Relaxed structures from a DFT study of gaseous SeF6; name: selenium hexafluoride

They can include metastable forms and fragments. An ion may have rearranged or come apart. Learned potentials proposed many of the starting structures.

The neutral form of SeF6 (6 F and 1 Se atoms, singlet), relaxed in ωB97X-D3(BJ):
7
pbc="F F F"
Se 0 0 0
F -1.151 -1.19 -0.342
F 1.116 -0.793 -0.994
F 1.151 1.191 0.343
F -1.116 0.793 0.995
F 0.539 -0.903 1.324
F -0.539 0.903 -1.325

The cation of SeF6 (6 F and 1 Se atoms, charge +1, doublet), relaxed in ωB97X-D3(BJ):
7
pbc="F F F"
Se 0.199 -0.143 -0.169
F -1.087 -1.174 -0.36
F 1.289 -0.929 -1.093
F 1.145 1.134 0.311
F -1.467 1.055 1.245
F 0.448 -0.819 1.327
F -0.526 0.876 -1.26

The anion of SeF6 (6 F and 1 Se atoms, charge -1, doublet), relaxed in ωB97X-D3(BJ):
7
pbc="F F F"
Se 0 0 0
F -1.162 -1.308 -0.513
F 1.319 -0.787 -0.98
F 1.162 1.306 0.513
F -1.319 0.789 0.98
F 0.483 -0.995 1.447
F -0.484 0.996 -1.447
